Relaxed structures from a DFT study of NEt3 adsorbed on bare W(110)

They can include metastable forms and reference structures, such as a clean host or a free molecule. Learned potentials proposed many of the starting structures, and made any amorphous part.

A slab (C6H15NW64), relaxed in r2SCAN+rVV10 with the first 32 atoms held:
86
Lattice="10.9511 0 0 -3.6504 10.3248 0 0 0 28" pbc="T T F"
W 0.913 1.291 5
W 3.65 1.291 5
W 6.388 1.291 5
W 9.126 1.291 5
W 0 3.872 5
W 2.738 3.872 5
W 5.476 3.872 5
W 8.213 3.872 5
W -0.913 6.453 5
W 1.825 6.453 5
W 4.563 6.453 5
W 7.301 6.453 5
W -1.825 9.034 5
W 0.913 9.034 5
W 3.65 9.034 5
W 6.388 9.034 5
W 0 0 7.235
W 2.738 0 7.235
W 5.476 0 7.235
W 8.213 0 7.235
W -0.913 2.581 7.235
W 1.825 2.581 7.235
W 4.563 2.581 7.235
W 7.301 2.581 7.235
W -1.825 5.162 7.235
W 0.913 5.162 7.235
W 3.65 5.162 7.235
W 6.388 5.162 7.235
W -2.738 7.744 7.235
W 0 7.744 7.235
W 2.738 7.744 7.235
W 5.476 7.744 7.235
W 0.912 1.29 9.479
W 3.651 1.29 9.474
W 6.388 1.291 9.472
W 9.123 1.291 9.48
W -0.001 3.873 9.474
W 2.738 3.873 9.481
W 5.464 3.881 9.485
W 8.212 3.873 9.474
W 1.838 6.445 9.485
W -0.913 6.454 9.473
W 4.56 6.451 9.479
W 7.303 6.45 9.476
W -1.824 9.033 9.481
W 0.913 9.032 9.473
W 3.648 9.035 9.473
W 6.39 9.036 9.479
W 5.476 0 11.637
W 8.212 0.008 11.64
W 1.821 2.579 11.638
W 4.574 2.563 11.619
W 7.306 2.578 11.642
W 10.026 2.583 11.639
W -1.821 5.162 11.644
W 0.897 5.164 11.621
W 6.403 5.165 11.63
W -2.731 7.748 11.643
W -0.004 7.743 11.64
W 2.743 7.75 11.636
W 5.487 7.761 11.613
W -3.649 10.323 11.646
W -0.911 10.311 11.636
W 3.636 5.154 11.765
H 1.772 3.198 13.82
H 4.457 2.98 14.037
H 5.901 4.899 14.043
H 3.137 7.623 13.973
N 3.818 4.974 14.238
H 5.226 6.521 14.232
H 1.796 5.444 14.491
C 5.168 5.5 14.611
H 2.491 1.817 14.704
C 2.388 2.901 14.693
C 3.757 3.544 14.678
C 2.741 5.722 14.964
C 2.883 7.226 14.969
H 1.939 7.68 15.267
H 1.793 3.201 15.558
H 3.669 7.581 15.637
H 4.165 3.477 15.692
H 2.706 5.361 16.001
C 5.57 5.474 16.081
H 6.495 6.046 16.175
H 5.773 4.47 16.453
H 4.825 5.941 16.726

A slab (C6H15NW64), relaxed in r2SCAN+rVV10 with the first 32 atoms held:
86
Lattice="10.9511 0 0 -3.6504 10.3248 0 0 0 28" pbc="T T F"
W 0.913 1.291 5
W 3.65 1.291 5
W 6.388 1.291 5
W 9.126 1.291 5
W 0 3.872 5
W 2.738 3.872 5
W 5.476 3.872 5
W 8.213 3.872 5
W -0.913 6.453 5
W 1.825 6.453 5
W 4.563 6.453 5
W 7.301 6.453 5
W -1.825 9.034 5
W 0.913 9.034 5
W 3.65 9.034 5
W 6.388 9.034 5
W 0 0 7.235
W 2.738 0 7.235
W 5.476 0 7.235
W 8.213 0 7.235
W -0.913 2.581 7.235
W 1.825 2.581 7.235
W 4.563 2.581 7.235
W 7.301 2.581 7.235
W -1.825 5.162 7.235
W 0.913 5.162 7.235
W 3.65 5.162 7.235
W 6.388 5.162 7.235
W -2.738 7.744 7.235
W 0 7.744 7.235
W 2.738 7.744 7.235
W 5.476 7.744 7.235
W 0.913 1.291 9.476
W 3.652 1.29 9.474
W 6.389 1.29 9.476
W 9.127 1.29 9.476
W 0 3.874 9.477
W 2.737 3.87 9.482
W 5.474 3.872 9.477
W 8.214 3.872 9.475
W -0.913 6.453 9.479
W 1.825 6.453 9.484
W 4.564 6.453 9.481
W 7.302 6.452 9.474
W -1.827 9.035 9.476
W 0.912 9.034 9.478
W 3.648 9.034 9.477
W 6.387 9.034 9.476
W 2.751 0 11.637
W 1.837 2.586 11.63
W 4.562 2.582 11.647
W 7.287 2.59 11.627
W -1.828 5.17 11.638
W 0.914 5.167 11.646
W 3.65 5.161 11.65
W 6.388 5.161 11.646
W 0 7.744 11.646
W 2.733 7.739 11.641
W 5.476 7.729 11.63
W 8.215 7.734 11.639
W -3.634 10.317 11.65
W 1.818 10.324 11.642
W 8.207 0.008 11.655
W 10.031 2.583 11.652
H 8.541 0.004 13.793
H 0.068 0.177 13.834
H 9.758 2.347 13.868
H 7.473 2.588 14.745
C 8.568 0.04 14.938
H 1.397 1.921 14.922
H 5.663 8.317 14.925
C 0.012 0.24 14.974
C 9.61 2.233 14.993
H 2.125 0.353 15.225
H 7.654 0.55 15.23
H 8.422 3.991 15.199
H 3.94 8.489 15.206
N 9.702 0.834 15.331
H 7.329 9.53 15.307
C 1.252 0.971 15.44
H -0.495 2.755 15.437
C 8.313 2.919 15.362
C 4.913 8.931 15.426
H 8.07 2.744 16.413
H 1.209 1.153 16.516
H 5.082 8.892 16.504

A slab (C6H15NW64), relaxed in r2SCAN+rVV10 with the first 32 atoms held:
86
Lattice="10.9511 0 0 -3.6504 10.3248 0 0 0 28" pbc="T T F"
W 0.913 1.291 5
W 3.65 1.291 5
W 6.388 1.291 5
W 9.126 1.291 5
W 0 3.872 5
W 2.738 3.872 5
W 5.476 3.872 5
W 8.213 3.872 5
W -0.913 6.453 5
W 1.825 6.453 5
W 4.563 6.453 5
W 7.301 6.453 5
W -1.825 9.034 5
W 0.913 9.034 5
W 3.65 9.034 5
W 6.388 9.034 5
W 0 0 7.235
W 2.738 0 7.235
W 5.476 0 7.235
W 8.213 0 7.235
W -0.913 2.581 7.235
W 1.825 2.581 7.235
W 4.563 2.581 7.235
W 7.301 2.581 7.235
W -1.825 5.162 7.235
W 0.913 5.162 7.235
W 3.65 5.162 7.235
W 6.388 5.162 7.235
W -2.738 7.744 7.235
W 0 7.744 7.235
W 2.738 7.744 7.235
W 5.476 7.744 7.235
W 0.91 1.29 9.479
W 3.651 1.287 9.473
W 6.385 1.293 9.474
W 9.124 1.292 9.479
W 0 3.874 9.474
W 2.741 3.875 9.481
W 5.464 3.879 9.484
W 8.215 3.871 9.472
W 1.838 6.444 9.483
W -0.911 6.453 9.475
W 4.563 6.454 9.48
W 7.303 6.453 9.476
W -1.824 9.033 9.482
W 0.912 9.033 9.472
W 3.649 9.036 9.472
W 6.388 9.034 9.481
W 8.209 0.011 11.637
W 1.802 2.566 11.613
W 4.571 2.567 11.637
W 7.31 2.585 11.64
W 10.031 2.582 11.646
W -1.819 5.163 11.643
W 0.911 5.151 11.631
W 6.413 5.17 11.616
W -2.728 7.746 11.646
W 0.001 7.741 11.642
W 2.734 7.752 11.62
W 5.478 7.751 11.636
W -3.65 10.323 11.649
W -0.918 10.314 11.638
W 1.827 10.319 11.639
W 3.655 5.178 11.76
H 4.737 3.057 13.682
H 4.682 7.519 13.926
H 3.018 2.988 14.245
N 3.878 4.895 14.226
H 5.943 5.228 14.205
H 1.796 4.912 14.306
C 3.998 3.423 14.443
H 2.549 6.472 14.537
C 2.614 5.422 14.827
C 5.082 5.565 14.804
C 5.037 7.073 14.87
H 6.038 7.455 15.072
H 4.365 7.44 15.649
H 4.454 1.787 15.704
C 4.585 2.871 15.74
H 5.655 3.063 15.816
H 5.251 5.184 15.816
C 2.427 5.277 16.331
H 4.093 3.244 16.636
H 2.242 4.245 16.625
H 1.549 5.859 16.616
H 3.275 5.658 16.902

A slab (C6H15NW64), relaxed in rev-vdW-DF2 with the first 32 atoms held:
86
Lattice="10.9873 0 0 -3.6624 10.3589 0 0 0 28.0924" pbc="T T F"
W 0.916 1.295 5.016
W 3.662 1.295 5.016
W 6.409 1.295 5.016
W 9.156 1.295 5.016
W 0 3.885 5.016
W 2.747 3.885 5.016
W 5.494 3.885 5.016
W 8.24 3.885 5.016
W -0.916 6.474 5.016
W 1.831 6.474 5.016
W 4.578 6.474 5.016
W 7.325 6.474 5.016
W -1.831 9.064 5.016
W 0.916 9.064 5.016
W 3.662 9.064 5.016
W 6.409 9.064 5.016
W 0 0 7.259
W 2.747 0 7.259
W 5.494 0 7.259
W 8.24 0 7.259
W -0.916 2.59 7.259
W 1.831 2.59 7.259
W 4.578 2.59 7.259
W 7.325 2.59 7.259
W -1.831 5.179 7.259
W 0.916 5.179 7.259
W 3.662 5.179 7.259
W 6.409 5.179 7.259
W -2.747 7.77 7.259
W 0 7.77 7.259
W 2.747 7.77 7.259
W 5.494 7.77 7.259
W 0.916 1.296 9.506
W 3.663 1.294 9.501
W 6.41 1.296 9.499
W 9.154 1.295 9.507
W -0.002 3.885 9.501
W 2.747 3.887 9.51
W 5.481 3.895 9.512
W 8.239 3.885 9.501
W -0.916 6.475 9.5
W 1.844 6.466 9.512
W 4.574 6.471 9.508
W 7.328 6.473 9.502
W -1.831 9.063 9.507
W 0.916 9.062 9.499
W 3.661 9.066 9.501
W 6.411 9.065 9.506
W 5.494 0.001 11.668
W 8.239 0.008 11.674
W 1.826 2.586 11.668
W 4.587 2.573 11.651
W 7.328 2.587 11.675
W 10.06 2.591 11.672
W -1.827 5.179 11.676
W 0.902 5.18 11.656
W 6.424 5.184 11.659
W -2.741 7.772 11.677
W -0.004 7.768 11.671
W 2.753 7.776 11.666
W 5.506 7.787 11.65
W -0.914 10.347 11.67
W -3.662 10.357 11.679
W 3.648 5.172 11.804
H 1.788 3.179 13.897
H 3.064 7.683 14.015
H 4.469 3.024 14.101
H 5.907 4.965 14.119
N 3.815 5.021 14.311
H 5.212 6.59 14.28
H 1.775 5.476 14.532
C 5.161 5.569 14.682
H 2.525 1.836 14.837
C 2.405 2.926 14.792
C 3.77 3.587 14.758
C 2.719 5.766 15.021
C 2.843 7.276 15.025
H 1.891 7.72 15.347
H 1.798 3.245 15.653
H 3.644 7.647 15.68
H 4.196 3.523 15.775
H 2.669 5.407 16.067
C 5.56 5.573 16.159
H 6.495 6.145 16.246
H 5.756 4.569 16.558
H 4.811 6.061 16.799

A slab (C6H15NW64), relaxed in vdW-DF2 with the first 32 atoms held:
86
Lattice="11.2424 0 0 -3.7475 10.5994 0 0 0 28.7448" pbc="T T F"
W 0.937 1.325 5.133
W 3.747 1.325 5.133
W 6.558 1.325 5.133
W 9.369 1.325 5.133
W 0 3.975 5.133
W 2.811 3.975 5.133
W 5.622 3.975 5.133
W 8.431 3.975 5.133
W -0.937 6.625 5.133
W 1.873 6.625 5.133
W 4.684 6.625 5.133
W 7.495 6.625 5.133
W -1.874 9.274 5.133
W 0.937 9.274 5.133
W 3.747 9.274 5.133
W 6.558 9.274 5.133
W 0 0 7.428
W 2.811 0 7.428
W 5.622 0 7.428
W 8.431 0 7.428
W -0.937 2.65 7.428
W 1.873 2.65 7.428
W 4.684 2.65 7.428
W 7.495 2.65 7.428
W -1.874 5.299 7.428
W 0.937 5.299 7.428
W 3.747 5.299 7.428
W 6.558 5.299 7.428
W -2.811 7.95 7.428
W 0 7.95 7.428
W 2.811 7.95 7.428
W 5.622 7.95 7.428
W 0.938 1.327 9.73
W 3.748 1.324 9.725
W 6.559 1.325 9.724
W 9.368 1.324 9.731
W -0.002 3.976 9.726
W 2.813 3.979 9.738
W 5.611 3.983 9.735
W 8.432 3.974 9.725
W -0.937 6.626 9.725
W 1.884 6.618 9.736
W 4.68 6.619 9.737
W 7.497 6.624 9.726
W -1.874 9.274 9.731
W 0.936 9.274 9.724
W 3.747 9.275 9.726
W 6.558 9.274 9.731
W 5.621 0.002 11.944
W 8.431 0.007 11.949
W 1.868 2.643 11.94
W 4.688 2.635 11.929
W 7.496 2.649 11.95
W 10.297 2.65 11.949
W -1.872 5.3 11.95
W 0.922 5.296 11.934
W 6.572 5.305 11.932
W -0.004 7.948 11.946
W 2.815 7.959 11.937
W 5.633 7.963 11.933
W -0.935 10.592 11.947
W -2.807 7.952 11.952
W -3.747 10.598 11.955
W 3.738 5.294 12.058
H 1.955 3.229 14.511
H 2.94 7.824 14.528
H 4.548 3.231 14.815
H 5.963 5.17 14.779
H 5.28 6.782 14.859
N 3.877 5.215 15.014
H 1.831 5.638 15.249
C 5.239 5.793 15.315
C 2.482 3.086 15.461
C 3.854 3.772 15.466
H 2.623 2.013 15.606
C 2.843 7.506 15.571
C 2.767 5.981 15.693
H 1.917 7.939 15.955
H 3.678 7.94 16.123
H 1.829 3.453 16.254
H 4.253 3.705 16.486
H 2.738 5.712 16.759
C 5.671 5.897 16.795
H 6.638 6.405 16.828
H 5.798 4.923 17.268
H 4.97 6.481 17.395
